Relaxed structures: amorphous SiO2/HfO2 with an oxide layer of 75% Ca and 25% Ta

Each slab has the added oxide between SiO2 below and HfO2 above. Learned potentials melted, quenched and relaxed it. DFT then relaxed only its middle, for up to 12 steps.

A slab (Ca6Hf24O107Si24Ta2), relaxed in r2SCAN:
163
Lattice="10.5 0 0 0 10.5 0 0 0 29" pbc="T T F"
O 0.076 7.246 5.255
O 2.615 6.814 5.431
O 3.907 4.44 5.836
O 7.717 6.801 5.785
O 5.443 2.107 5.922
O 1.752 9.341 5.897
O 6.523 4.466 5.973
Si 1.427 7.761 6.007
O 3.986 0.092 6.081
O 5.176 6.732 6.074
Si 9.23 7.217 6.184
Si 3.738 6.014 6.264
O 6.92 10.473 6.267
Si 5.208 3.607 6.399
O 9.103 8.836 6.37
Si 6.545 5.991 6.54
Si 5.449 0.635 6.601
Si 2.524 10.424 6.829
Si 8.323 10.082 7.038
O 1.488 1.186 7.055
O 9.348 0.839 7.24
O 9.539 5.99 7.229
O 10.342 3.313 7.269
O 1.266 7.563 7.623
Si 0.108 1.765 7.749
O 3.376 6.123 7.849
O 5.057 3.62 8.015
Si 10.142 4.735 8.049
O 5.37 0.556 8.221
O 6.45 5.825 8.191
O 2.964 9.984 8.348
O 7.96 9.428 8.464
Si 2.001 6.512 8.62
O 1.083 5.178 8.66
Si 5.653 4.68 9.078
Si 4.172 0.146 9.226
O 0.512 1.761 9.286
O 9.297 4.504 9.35
O 3.268 1.464 9.814
O 6.939 3.877 9.818
O 10.273 9.092 9.857
O 1.953 7.292 10.013
Si 8.598 9.293 9.988
Si 1.803 2.03 10.236
O 4.723 4.875 10.403
O 1.926 3.643 10.498
Si 8.355 4.136 10.551
O 8.122 7.81 10.563
O 4.421 9.819 10.588
Si 0.847 8.263 10.753
O 8.162 10.432 10.987
O 9.091 2.92 11.41
O 1.866 9.264 11.544
O 1.113 1.511 11.625
O 8.387 5.392 11.602
O 10.425 7.299 11.721
Si 8.8 7.003 11.79
Si 4.908 4.229 11.942
Si 3.46 9.396 11.875
Si 2.105 4.151 12.027
O 4.012 7.902 12.208
Si 10.409 2.37 12.338
O 6.221 3.433 12.3
O 2.353 5.738 12.272
Ca 7.483 1.446 12.437
O 3.54 3.464 12.43
O 0.757 3.717 12.844
O 4.921 5.588 12.917
Si 3.587 6.548 12.945
O 3.658 10.349 13.16
O 8.254 7.247 13.269
O 9.748 1.52 13.485
Ca 7.339 4.875 13.709
O 6.469 0.349 14.146
O 3.167 6.915 14.474
Ca 7.342 8.862 14.499
O 7.565 2.779 14.707
Hf 3.816 0.242 15.109
O 6.251 6.645 15.352
Ca 10.458 1.178 15.564
Ta 6.846 1.413 15.665
O 4.92 1.8 15.705
O 8.584 5.213 15.668
Ca 0.1 6.433 15.711
O 4.943 9.224 15.767
O 1.979 10.37 15.78
O 8.418 0.068 15.968
Hf 4.369 7.251 15.964
O 8.564 7.742 16.143
O 1.625 4.842 16.151
Si 7.643 6.416 16.201
O 4.028 5.917 17.343
O 7.202 2.912 17.416
O 10.407 2.966 17.474
O 0.179 8.243 17.453
O 3.445 8.287 17.538
O 6.507 0.509 17.56
Ca 5.206 4.06 17.624
O 7.146 5.749 17.618
O 10.492 0.238 17.679
O 3.133 3.171 17.693
Hf 8.803 9.338 17.683
O 3.511 0.362 17.784
Ta 1.508 4.141 17.823
O 10.302 5.534 17.827
O 6.832 8.439 17.805
Hf 1.758 9.591 17.893
Hf 8.691 4.19 18.026
Hf 5.151 9.567 18.121
Hf 6.898 1.641 19.2
Hf 10.38 1.553 19.232
Hf 3.376 1.769 19.242
Hf 3.548 6.801 19.175
Hf 0.059 6.967 19.211
O 5.182 2.681 19.349
Hf 6.895 6.939 19.305
O 8.801 7.934 19.268
O 1.845 5.415 19.373
O 1.79 8.014 19.394
O 8.605 0.148 19.472
O 1.508 2.734 19.48
O 8.712 2.742 19.465
O 5.107 8.054 19.534
O 1.672 0.199 19.63
O 8.538 5.385 19.692
O 5.239 5.527 19.656
O 5.251 0.206 19.751
O 3.431 1.319 21.326
O 6.937 1.314 21.324
O 10.44 1.319 21.326
O 3.426 6.567 21.308
O 6.937 6.561 21.305
O 10.443 6.566 21.307
O 3.438 4.038 21.519
O 6.938 4.032 21.51
O 10.438 4.037 21.519
O 3.437 9.291 21.509
O 6.939 9.287 21.503
O 10.441 9.291 21.509
Hf 5.189 5.148 21.793
Hf 8.688 5.148 21.793
Hf 1.688 5.154 21.798
Hf 1.688 10.41 21.807
Hf 5.189 10.404 21.801
Hf 8.69 10.404 21.802
Hf 3.438 2.568 22.913
Hf 6.938 2.565 22.91
Hf 10.438 2.567 22.913
Hf 3.437 7.816 22.895
Hf 6.939 7.813 22.889
Hf 10.44 7.814 22.894
O 1.687 1.272 23.289
O 5.189 1.269 23.279
O 8.688 1.267 23.282
O 1.688 3.716 23.332
O 5.191 3.714 23.332
O 8.685 3.712 23.331
O 1.687 6.521 23.272
O 5.187 6.52 23.259
O 8.69 6.517 23.261
O 1.689 8.964 23.326
O 5.19 8.96 23.321
O 8.687 8.957 23.319

A slab (Ca6Hf24O107Si24Ta2), relaxed in r2SCAN:
163
Lattice="10.5 0 0 0 10.5 0 0 0 29" pbc="T T F"
O 1.272 0.677 5.45
O 3.287 2.171 5.417
O 3.533 9.895 5.361
O 3.229 7.18 5.71
O 9.991 2.781 5.804
O 2.45 4.68 5.928
Si 2.821 0.724 5.964
O 5.011 3.895 6.105
O 9.232 0.253 6.153
Si 0.002 1.269 6.211
O 7.404 2.807 6.26
Si 3.462 3.5 6.324
Si 3.416 8.642 6.392
Si 2.376 6.126 6.622
Si 8.826 3.444 6.732
O 8.62 5.064 6.831
O 0.836 6.633 6.784
Si 6.089 3.212 7.108
O 1.993 8.897 7.188
O 4.726 8.61 7.325
O 7.237 9.408 7.279
O 6.768 6.92 7.524
Si 8.752 9.887 7.453
O 3.221 0.674 7.57
O 9.786 8.64 7.625
Si 0.744 7.982 7.714
O 0.48 1.343 7.771
O 5.498 1.942 7.93
O 3.233 3.182 7.923
Si 7.53 5.58 7.946
Si 6.188 8.374 7.943
O 3.021 6.167 8.137
O 6.457 4.384 8.159
O 9.069 2.975 8.274
Si 3.953 1.817 8.472
O 8.807 0.345 8.772
Si 9.789 1.639 8.831
O 1.104 7.603 9.268
O 8.276 5.766 9.356
Si 2.422 6.656 9.556
O 5.983 8.499 9.55
O 3.932 1.577 10.057
O 10.498 1.919 10.232
O 3.468 7.688 10.239
O 2.076 5.468 10.549
Si 4.879 8.354 10.719
Si 8.418 5.912 10.975
O 8.53 7.586 11.069
O 4.263 9.779 11.161
Si 4.282 0.878 11.497
O 4.468 5.236 11.531
Ca 1.775 9.412 11.495
Si 9.901 1.385 11.639
O 8.324 1.826 11.649
O 10.144 10.288 11.59
O 9.537 5.09 11.704
O 7.012 5.52 11.743
Si 2.906 5.011 11.873
O 5.438 7.613 12.022
O 5.74 1.228 12.073
O 2.643 3.466 12.175
Si 5.625 6 12.399
Ta 9.206 8.626 12.445
O 2.991 0.944 12.486
O 0.44 8.099 12.497
Si 7.252 1.165 12.734
O 0.138 2.041 12.907
O 7.883 10.171 13.018
O 2.506 5.951 13.145
Ca 9.143 3.823 13.459
Ta 2.109 2.397 13.697
O 8.556 7.549 13.85
O 5.415 5.793 13.959
O 7.379 2.044 14.06
O 1.169 4.049 14.343
Si 1.757 5.574 14.555
O 3.447 2.729 14.883
O 0.566 6.553 14.93
O 1.524 0.936 14.97
O 10.466 9.327 15.111
Ca 8.877 0.65 15.222
Ca 4.544 7.332 15.479
O 9.539 2.82 15.635
Hf 9.466 7.524 15.575
Ca 5.087 4.181 15.662
Si 1.305 10.008 15.701
O 2.877 5.69 15.75
O 2.601 9.056 15.88
O 8.882 5.418 16.016
O 8.018 9.085 16.035
Si 9.701 4.099 16.533
O 6.081 6.104 16.622
Ca 2.295 2.142 17.154
O 0.67 4.346 17.255
O 0.991 10.431 17.293
O 6.291 3.492 17.589
O 3.588 3.997 17.697
O 9.015 7.381 17.703
O 3.564 0.338 17.832
O 8.952 0.617 17.759
O 3.746 7.346 17.771
O 1.18 7.406 17.758
Hf 2.384 5.672 17.876
Hf 7.473 5.811 17.883
Hf 7.847 9.278 17.942
O 8.82 3.844 17.956
Hf 2.52 9.072 18.048
O 6.44 0.255 18.173
Hf 7.531 2.087 18.384
O 6.624 7.846 18.592
O 0.872 2.194 19.049
Hf 10.413 0.434 19.237
Hf 4.925 3.82 19.24
Hf 4.795 0.566 19.349
Hf 10.355 7.362 19.321
Hf 10.348 3.926 19.396
O 6.173 5.468 19.419
Hf 4.971 7.181 19.387
O 1.041 5.561 19.494
O 1.101 9.242 19.549
O 3.642 5.603 19.733
O 3.966 9.102 19.735
O 9.024 9.176 19.699
O 3.664 2.19 19.805
O 6.162 2.188 19.778
O 8.998 5.718 19.772
O 8.946 2.144 19.866
O 4.873 0.402 21.442
O 4.874 3.899 21.443
O 4.875 7.401 21.439
O 10.124 0.392 21.456
O 10.126 3.894 21.459
O 10.126 7.396 21.459
O 2.346 0.396 21.637
O 7.598 0.405 21.649
O 2.348 3.899 21.641
O 7.6 3.902 21.647
O 2.345 7.399 21.636
O 7.602 7.404 21.648
Hf 3.465 2.148 21.924
Hf 8.716 2.152 21.943
Hf 3.464 5.651 21.923
Hf 8.717 5.652 21.943
Hf 3.464 9.149 21.921
Hf 8.716 9.154 21.942
Hf 0.884 0.394 23.036
Hf 6.125 0.404 23.031
Hf 0.885 3.895 23.038
Hf 6.126 3.903 23.03
Hf 0.884 7.396 23.038
Hf 6.126 7.403 23.028
O 10.094 2.146 23.412
O 4.835 2.155 23.399
O 10.089 5.644 23.416
O 4.833 5.656 23.397
O 4.834 9.153 23.395
O 10.089 9.152 23.415
O 2.035 2.145 23.455
O 7.276 2.155 23.465
O 2.032 5.65 23.455
O 7.274 5.653 23.46
O 2.033 9.143 23.456
O 7.274 9.155 23.461

A slab (Ca6Hf24O107Si24Ta2), relaxed in r2SCAN:
163
Lattice="10.5 0 0 0 10.5 0 0 0 29" pbc="T T F"
O 6.418 1.572 5.347
O 4.098 6.416 5.348
O 6.151 4.342 5.373
O 1.29 6.825 5.393
O 8.534 3.008 5.52
O 9.166 7.465 5.493
O 7.341 9.453 5.654
O 0.769 2.7 5.919
Si 6.956 3.012 5.917
O 6.619 6.899 5.925
O 4.811 10.078 5.912
O 10.021 4.987 5.982
Si 5.498 5.743 5.981
Si 6.309 0.128 6.107
Si 10.364 6.546 6.123
Si 2.75 7.057 6.088
Si 7.791 7.989 6.207
Si 9.867 3.431 6.328
O 2.774 8.665 6.318
O 2.642 0.963 6.377
Si 3.431 10.082 6.741
Si 2.055 2.389 6.875
O 3.116 3.634 6.896
O 6.863 2.955 7.55
O 5.06 5.32 7.487
O 2.64 6.227 7.481
O 6.517 0.387 7.692
O 10.346 6.828 7.734
Si 3.524 4.917 7.84
O 8.091 8.083 7.815
O 9.66 3.035 7.903
O 3.594 10.123 8.348
O 1.585 2.335 8.434
Si 6.589 1.735 8.577
Si 9.029 7.041 8.654
O 8.13 5.674 8.828
O 5.069 2.153 9.029
Si 0.27 3.037 9.09
O 3.696 4.425 9.373
O 0.625 4.572 9.588
O 7.287 1.284 9.989
Si 4.836 3.427 9.996
Si 3.679 10.087 9.955
O 6.358 4.066 10.126
O 9.451 7.689 10.058
Si 7.326 5.389 10.242
O 10.151 2.215 10.317
O 5.257 9.92 10.291
O 6.363 6.668 10.549
O 2.802 8.816 10.543
O 3.178 0.95 10.611
O 10.124 10.149 10.799
Si 6.567 0.083 10.946
Si 1.308 4.927 11.032
O 7.617 9.358 11.03
O 2.46 6.144 11.062
Si 9.164 8.9 11.111
O 4.349 2.947 11.444
Si 10.377 1.096 11.502
O 1.975 3.511 11.478
O 8.24 5.148 11.563
Si 2.908 7.634 11.643
Si 2.812 2.029 11.802
Ca 7.763 2.733 12.043
O 1.362 1.15 12.113
Si 5.795 6.764 12.068
O 4.475 7.683 12.077
O 0.321 5.352 12.217
O 6.355 0.716 12.393
O 5.355 5.31 12.615
O 9.389 8.259 12.557
O 9.446 1.474 12.73
Ca 3.413 4.462 13.042
O 2.091 7.821 13.03
Hf 9.336 6.362 13.086
O 6.877 7.164 13.207
O 3.136 2.157 13.412
O 6.964 3.316 13.958
Ca 6.682 9.39 13.96
Ca 0.949 1.652 14.322
Ca 5.309 1.771 14.305
Hf 6.416 5.068 14.389
Si 1.749 7.097 14.469
O 0.17 6.872 14.595
O 2.607 5.743 14.718
O 8.406 5.655 14.719
O 4.505 9.877 14.723
O 4.604 4.076 14.969
O 7.031 0.675 15.303
O 2.197 8.122 15.691
O 10.207 0.501 15.771
O 7.999 8.648 15.783
O 2.313 0.678 16.046
Ta 3.372 9.603 16.115
O 1.456 3.746 16.215
O 6.362 5.959 16.228
Ta 3.281 4.373 16.294
Hf 8.055 6.786 16.443
Hf 8.373 0.045 16.453
O 3.981 2.924 17.333
O 3.641 5.782 17.404
Hf 0.792 0.518 17.513
O 4.555 9.231 17.508
O 9.423 2.061 17.649
O 9.518 5.649 17.559
Ca 0.885 7.49 17.801
O 9.917 9.313 17.807
Hf 0.398 3.692 17.995
O 2.098 9.62 18.058
O 7.609 0.075 18.424
O 1.411 2.108 18.52
O 7.697 7.342 18.531
O 1.516 5.007 18.892
O 6.573 2.558 18.956
Hf 4.655 2.336 19.101
Hf 8.397 1.958 19.345
Hf 3.635 9.064 19.342
Hf 8.686 9.174 19.347
Hf 3.294 5.846 19.44
Hf 8.749 5.892 19.41
O 2.257 7.537 19.451
O 9.429 3.875 19.686
O 4.462 0.44 19.846
O 9.68 0.403 19.941
O 4.435 4.104 19.915
O 4.698 7.407 19.895
O 9.878 7.406 19.892
O 3.309 2.199 21.534
O 8.559 2.199 21.536
O 3.309 5.701 21.534
O 8.559 5.7 21.536
O 3.31 9.199 21.533
O 8.559 9.197 21.535
O 0.586 2.196 21.736
O 5.838 2.198 21.732
O 0.587 5.695 21.734
O 5.838 5.697 21.73
O 0.588 9.196 21.733
O 5.837 9.198 21.73
Hf 4.726 0.449 22.018
Hf 9.976 0.444 22.021
Hf 4.726 3.949 22.017
Hf 9.975 3.945 22.022
Hf 4.725 7.448 22.016
Hf 9.975 7.445 22.021
Hf 2.062 2.195 23.121
Hf 7.311 2.197 23.121
Hf 2.063 5.695 23.121
Hf 7.312 5.697 23.121
Hf 2.064 9.194 23.12
Hf 7.311 9.197 23.12
O 0.917 0.444 23.546
O 3.359 0.447 23.49
O 6.166 0.448 23.543
O 8.608 0.446 23.493
O 0.917 3.946 23.549
O 3.358 3.947 23.489
O 6.167 3.949 23.544
O 8.607 3.949 23.495
O 0.919 7.445 23.546
O 3.359 7.448 23.492
O 6.167 7.448 23.543
O 8.608 7.448 23.495

A slab (Ca6Hf24O107Si24Ta2), relaxed in r2SCAN:
163
Lattice="10.5 0 0 0 10.5 0 0 0 29" pbc="T T F"
O 5.259 4.156 5.322
O 2.559 4.74 5.252
O 4.433 6.752 5.266
O 10.474 4.151 5.589
Si 4.066 5.213 5.7
O 2.59 8.597 5.699
O 5.955 1.586 5.807
O 5.133 9.379 5.762
O 7.864 3.404 6
O 10.284 9.016 5.977
Si 4.122 8.143 6.105
Si 6.244 3.152 6.186
Si 1.242 4.993 6.204
O 0.971 6.608 6.235
O 7.634 10.082 6.263
Si 6.064 0.06 6.42
Si 1.165 8.214 6.406
Si 9.262 3.897 6.664
Si 8.955 9.348 6.902
O 3.843 5.244 7.299
O 9.126 5.378 7.306
O 8.441 7.936 7.476
O 5.896 3.523 7.732
O 4.256 7.725 7.703
O 1.379 4.453 7.755
O 5.434 0.229 7.92
O 9.848 2.943 7.879
O 1.408 8.662 7.939
O 6.817 6.023 8.08
O 9.446 10.3 8.117
Si 8.358 6.497 8.156
Si 3.867 6.323 8.493
Si 6.134 4.733 8.793
Si 0.545 3.571 8.853
O 2.665 6.77 9.448
Si 1.659 8.067 9.423
Si 5.855 0.274 9.511
O 7.422 0.84 9.495
O 4.839 5.488 9.518
Si 8.882 0.193 9.623
O 1.353 2.516 9.719
O 10.429 4.678 9.823
O 8.605 6.513 9.775
O 7.064 4.153 9.968
O 4.925 1.484 10.116
O 0.382 7.369 10.094
O 5.79 9.37 10.236
O 2.091 9.252 10.403
O 9.876 1.171 10.457
Si 10.028 6.08 10.465
O 8.821 9.341 10.573
Si 0.686 1.907 11.081
Ca 6.894 7.762 11.193
Si 4.506 2.203 11.505
O 3.246 3.175 11.576
Si 6.886 4.275 11.601
O 1.657 0.871 11.84
Si 1.733 9.752 11.911
O 5.725 3.224 12.005
O 6.312 5.726 11.971
O 10.062 5.732 12.026
Ca 4.087 5.123 12.088
O 0.282 3.052 12.182
Si 9.16 9.263 12.202
O 8.27 3.85 12.313
O 0.264 9.292 12.418
O 4.476 1.015 12.612
Si 9.772 4.248 12.734
O 8.38 0.058 12.798
O 8.572 7.917 12.799
O 2.789 9.094 12.922
O 3.232 5.129 14.123
Si 4.894 1.121 14.157
O 6.498 1.421 14.245
O 10.15 4.554 14.238
Si 7.803 0.407 14.273
Ca 1.801 3.408 14.375
Ca 9.891 6.823 14.712
Ta 2.777 8.836 14.848
O 4.458 10.237 14.926
O 9.026 1.203 15.037
O 3.951 2.144 15.003
O 1.509 7.543 15.031
O 1.703 10.435 15.14
O 4.213 7.492 15.178
O 7.299 9.704 15.195
Ta 3.388 5.835 15.855
Hf 0.096 0.651 16.211
O 1.388 2.287 16.23
O 1.667 5.101 16.313
Ca 5.645 8.791 16.395
Hf 3.324 0.892 16.567
O 4.644 4.759 16.633
O 3.209 9.259 16.848
O 9.466 9.683 16.84
Ca 7.576 0.802 16.977
O 9.918 7.038 17.335
O 6.995 2.926 17.506
O 5.352 0.515 17.567
O 2.922 6.843 17.735
O 1.671 0.444 17.849
O 3.431 2.49 17.828
O 9.764 1.716 17.867
O 6.955 7.712 17.903
Hf 0.929 5.962 17.987
O 10.376 4.245 18.127
Hf 5.172 3.408 18.197
Hf 1.426 2.809 18.261
Hf 8.851 8.463 18.365
Hf 8.576 3.474 18.6
Hf 2.283 9.122 18.692
O 2.169 4.556 19.095
O 7.771 10.296 19.067
O 7.706 5.031 19.192
O 5.042 5.02 19.313
O 0.087 9.422 19.276
O 3.877 9.874 19.496
Hf 5.66 0.291 19.59
Hf 6.601 6.58 19.58
Hf 9.841 0.72 19.725
Hf 3.337 6.064 19.724
O 1.613 7.322 19.722
O 5.166 2.155 19.872
O 0.94 1.992 20.003
O 8.423 2.245 20.114
O 4.787 7.445 20.11
O 8.254 7.605 20.132
O 3.003 6.17 21.75
O 10.006 6.17 21.749
O 3.005 0.919 21.752
O 6.503 0.92 21.751
O 10.007 0.919 21.752
O 6.505 6.17 21.75
O 3.005 3.445 21.944
O 6.505 3.445 21.946
O 10.002 3.446 21.943
O 3.004 8.697 21.942
O 6.505 8.697 21.945
O 10.004 8.696 21.943
Hf 1.253 2.33 22.233
Hf 4.754 2.33 22.234
Hf 8.254 2.331 22.235
Hf 1.254 7.58 22.232
Hf 4.754 7.581 22.232
Hf 8.254 7.581 22.233
Hf 3.005 4.916 23.333
Hf 6.505 4.917 23.333
Hf 10.004 4.917 23.333
Hf 3.005 10.166 23.334
Hf 6.505 10.167 23.335
Hf 10.006 10.166 23.335
O 1.255 0.961 23.709
O 4.754 0.96 23.71
O 8.254 0.959 23.709
O 1.253 6.211 23.706
O 4.753 6.211 23.706
O 8.256 6.21 23.706
O 1.254 3.769 23.756
O 4.754 3.769 23.759
O 8.254 3.768 23.762
O 1.255 9.018 23.758
O 4.753 9.019 23.758
O 8.255 9.018 23.76

A slab (Ca6Hf24O107Si24Ta2), relaxed in r2SCAN:
163
Lattice="10.5 0 0 0 10.5 0 0 0 29" pbc="T T F"
O 8.712 0.802 5.463
O 3.571 0.845 5.63
O 0.924 1.578 5.578
O 3.072 6.178 5.619
O 9.361 3.34 5.705
O 2.744 3.464 5.719
O 8.337 8.736 5.905
O 6.132 10.405 5.862
Si 9.87 1.815 6.043
O 0.664 5.128 6.027
Si 2.43 1.911 6.147
O 8.807 6.131 6.115
O 4.128 8.732 6.089
Si 7.721 10.218 6.207
Si 2.249 4.91 6.268
Si 9.651 4.77 6.449
Si 4.583 10.281 6.388
Si 3.612 7.319 6.675
Si 8.448 7.494 6.945
O 9.931 1.533 7.647
O 4.711 6.505 7.554
O 7.008 7.413 7.639
O 2.352 7.602 7.685
O 2.51 1.845 7.774
O 7.852 10.403 7.819
O 2.392 4.998 7.893
O 4.439 0.126 7.991
O 9.295 4.494 8.022
O 9.434 7.773 8.223
O 7.606 2.42 8.316
O 6.715 4.896 8.403
Si 6.062 6.389 8.414
Si 8.604 1.15 8.5
Si 2.115 6.365 8.724
Si 3.667 1.329 8.793
Si 7.96 3.932 8.774
O 4.771 2.489 9.169
O 0.781 6.72 9.483
Si 9.774 7.251 9.691
O 5.785 6.931 9.905
O 9.068 0.658 9.983
O 3.17 6.457 9.973
O 3.002 0.839 10.145
O 8.949 6.008 10.233
O 8.199 3.753 10.395
O 9.378 8.508 10.608
Si 4.336 3.206 10.672
O 5.018 4.659 10.672
Si 4.594 6.215 10.752
O 0.869 9.994 10.828
O 2.729 3.535 10.963
Si 9.733 10.036 10.955
O 0.094 3.864 11.323
Si 9.194 4.744 11.257
Si 2.12 0.369 11.412
Ca 2.291 7.789 11.769
O 0.479 6.481 11.914
O 4.874 2.367 11.96
Si 1.46 3.272 11.971
O 1.422 1.64 12.16
O 4.438 6.879 12.175
O 3.02 9.909 12.294
O 9.323 10.244 12.496
O 8.773 5.331 12.727
O 6.939 9.018 13.13
Ca 5.23 10.413 13.15
Ca 6.477 6.471 13.344
Si 5.475 2.849 13.485
O 1.631 3.859 13.491
Ta 10.296 6.571 13.57
O 6.723 1.897 13.698
O 5.521 4.433 13.69
Si 8.373 9.478 13.669
O 1.557 7.506 13.918
O 9.16 8.009 13.928
O 4.307 2.312 14.572
Ca 0.384 0.351 14.855
Si 0.764 3.811 14.941
O 0.005 5.269 14.942
O 8.671 10.43 14.911
O 4.802 7.185 15.033
O 3.89 9.919 14.955
O 10.287 2.56 15.097
Hf 2.84 8.081 15.295
Ca 3.906 4.766 15.365
Ca 7.924 1.931 15.671
O 2.079 1.245 15.985
O 6.917 6.097 16.047
Ta 4.066 1.004 16.056
O 1.874 3.937 16.142
Si 5.966 7.417 16.144
O 6.715 8.813 16.086
O 1.467 9.175 16.132
O 5.976 0.957 16.323
O 2.548 6.526 16.474
O 4.81 4.372 17.385
O 10.292 0.473 17.537
O 4.318 10.077 17.515
Hf 1.304 2.202 17.593
O 10.384 3.965 17.624
O 3.597 2.028 17.746
O 5.404 7.313 17.688
Hf 6.404 9.882 17.763
O 7.657 3.639 17.908
Hf 6.539 5.24 17.883
Hf 1.341 5.511 17.854
O 0.246 7.376 17.882
Hf 1.125 9.331 18.063
O 7.45 0.913 18.477
O 8.074 8.922 18.666
O 2.027 3.651 18.836
O 1.856 0.652 18.906
Hf 3.964 3.838 19.138
O 2.865 5.904 19.091
O 8.025 5.892 19.109
O 2.719 8.757 19.095
Hf 9.133 0.38 19.212
Hf 9.187 4.019 19.172
Hf 3.793 0.446 19.272
Hf 4.141 7.4 19.294
Hf 9.274 7.425 19.267
O 10.043 2.184 19.667
O 5.328 5.529 19.7
O 0.005 5.612 19.712
O 5.281 9.296 19.698
O 4.92 2.126 19.813
O 10.392 9.21 19.763
O 3.974 0.412 21.389
O 9.227 0.406 21.388
O 3.975 3.9 21.38
O 9.229 3.918 21.38
O 3.98 7.389 21.386
O 9.232 7.417 21.378
O 1.253 0.408 21.594
O 6.499 0.41 21.583
O 1.252 3.911 21.581
O 6.504 3.909 21.567
O 1.259 7.412 21.578
O 6.505 7.405 21.569
Hf 0.14 2.161 21.872
Hf 5.383 2.16 21.87
Hf 0.14 5.663 21.865
Hf 5.384 5.655 21.864
Hf 0.14 9.158 21.877
Hf 5.391 9.154 21.867
Hf 2.724 0.407 22.977
Hf 7.971 0.41 22.968
Hf 2.724 3.907 22.969
Hf 7.968 3.913 22.96
Hf 2.723 7.403 22.971
Hf 7.973 7.408 22.96
O 4.014 2.16 23.346
O 9.26 2.167 23.334
O 4.013 5.646 23.34
O 9.26 5.667 23.331
O 4.015 9.15 23.334
O 9.263 9.159 23.343
O 1.573 2.161 23.402
O 6.821 2.166 23.393
O 1.57 5.661 23.398
O 6.819 5.66 23.389
O 1.575 9.153 23.407
O 6.824 9.156 23.392

A slab (Ca6Hf24O107Si24Ta2), relaxed in r2SCAN:
163
Lattice="10.5 0 0 0 10.5 0 0 0 29" pbc="T T F"
O 4.519 5.859 5.247
O 4.384 8.617 5.349
O 6.736 7.377 5.386
O 4.951 3.143 5.582
O 8.844 5.83 5.725
O 5.227 0.574 5.784
Si 5.155 7.275 5.77
O 8.979 3.137 5.923
O 2.621 10.382 6.036
O 0.638 4.596 6.181
Si 4.517 4.554 6.238
Si 8.043 7.101 6.321
Si 4.161 9.939 6.256
O 8.569 0.456 6.43
Si 9.541 4.578 6.44
O 9.036 8.365 6.383
O 1.422 2.11 6.491
Si 5.426 1.963 6.599
Si 8.461 1.982 6.945
O 3.075 4.313 6.932
Si 1.624 3.633 7.045
Si 1.598 0.597 7.072
O 6.899 2.22 7.164
Si 9.264 9.726 7.22
O 5.689 4.797 7.345
O 0.322 10.137 7.264
O 5.017 7.252 7.397
O 7.51 6.721 7.819
O 4.37 9.854 7.895
O 4.508 1.939 7.953
O 9.303 4.631 8.074
Si 6.006 6.187 8.118
O 9.339 2.092 8.327
O 2.257 0.732 8.55
O 1.1 3.578 8.598
Si 3.866 0.668 8.736
O 8.564 9.489 8.687
Si 10.008 3.449 8.959
O 5.659 6.033 9.654
O 0.427 8.975 9.792
Si 9.319 9.021 10.136
O 4.14 0.777 10.276
O 9.725 3.388 10.524
O 8.84 7.529 10.62
O 3.109 8.651 10.651
Ca 8.242 1.481 10.962
Si 1.476 8.857 11.026
O 6.586 0.095 11.128
Si 5.765 6.042 11.252
O 9.063 10.042 11.299
Si 5.168 0.658 11.484
O 1.144 7.326 11.58
O 7.272 5.755 11.686
O 5.345 7.561 11.747
O 4.874 4.818 11.819
Si 8.631 6.634 11.963
Si 4.028 8.518 11.981
O 5.445 2.153 12.061
Si 9.759 3.83 12.138
O 9.722 5.437 12.198
O 1.423 9.913 12.189
O 4.575 9.982 12.521
O 8.549 2.991 12.743
O 0.655 3.318 12.782
Si 4.835 3.498 12.773
O 3.268 3.037 12.957
O 2.21 5.402 13.018
Si 1.804 6.934 12.979
Ca 7.117 9.261 12.977
O 3.184 7.802 13.178
O 8.413 7.49 13.281
Si 1.994 3.886 13.454
O 5.477 3.654 14.208
O 0.856 7.411 14.182
Ca 1.307 9.888 14.331
O 5.52 7.228 14.84
Ca 7.68 3.311 14.869
O 1.993 3.803 15.088
O 7.041 9.495 15.245
O 1.72 1.302 15.31
Ca 4.351 2.13 15.547
Ca 7.858 7.304 15.505
O 2.623 6.324 15.795
O 6.514 1.716 15.899
Si 1.137 2.641 15.888
O 3.052 8.997 15.854
O 10.093 3.119 15.97
Ta 4.179 7.432 15.996
O 10.445 8.862 16.042
Ta 0.856 7.141 16.099
O 9.889 6.025 16.225
O 7.272 5.162 16.251
Hf 6.694 0.045 16.812
O 4.561 0.568 17.35
O 8.595 0.622 17.444
O 1.602 2.927 17.481
O 4.586 5.896 17.485
O 4.659 3.291 17.602
O 4.862 8.423 17.568
O 8.265 8.439 17.635
Hf 9.947 4.359 17.674
O 1.266 0.186 17.815
Hf 6.398 4.483 17.804
O 1.248 5.447 17.797
O 1.459 8.021 17.823
O 8.174 3.392 17.904
Hf 9.945 9.707 17.903
Hf 3.083 9.772 17.933
Hf 3.046 4.585 18.111
O 6.549 0.776 19.001
O 9.66 5.945 19.058
O 6.613 6.004 19.076
Hf 4.826 1.841 19.153
Hf 8.262 1.829 19.195
Hf 4.821 7.242 19.241
Hf 1.261 1.717 19.253
Hf 1.063 6.838 19.343
Hf 8.141 7.342 19.253
O 3.097 0.764 19.442
O 9.985 0.697 19.523
O 10.236 3.267 19.484
O 3.022 6.02 19.52
O 10.046 8.449 19.645
O 3.237 8.613 19.638
O 6.405 3.242 19.688
O 3.012 3.309 19.676
O 6.46 8.44 19.768
O 1.29 2.112 21.348
O 4.782 2.11 21.349
O 1.286 7.368 21.323
O 4.779 7.364 21.327
O 8.278 7.365 21.324
O 8.276 2.11 21.35
O 1.286 4.639 21.533
O 4.782 4.636 21.544
O 8.282 4.636 21.539
O 1.288 9.895 21.521
O 4.791 9.893 21.524
O 8.286 9.894 21.522
Hf 3.033 3.521 21.835
Hf 6.531 3.522 21.837
Hf 10.034 3.524 21.831
Hf 3.038 8.776 21.803
Hf 6.536 8.775 21.806
Hf 10.037 8.779 21.802
Hf 1.289 0.854 22.926
Hf 4.789 0.854 22.928
Hf 8.287 0.854 22.927
Hf 1.285 6.117 22.912
Hf 4.782 6.117 22.919
Hf 8.283 6.116 22.914
O 3.035 2.148 23.31
O 10.036 2.15 23.301
O 6.531 2.151 23.311
O 10.036 4.969 23.348
O 3.031 7.408 23.281
O 6.531 7.409 23.282
O 10.033 7.408 23.273
O 3.04 10.205 23.34
O 6.54 10.206 23.345
O 10.038 10.206 23.34
O 3.03 4.966 23.356
O 6.534 4.969 23.354
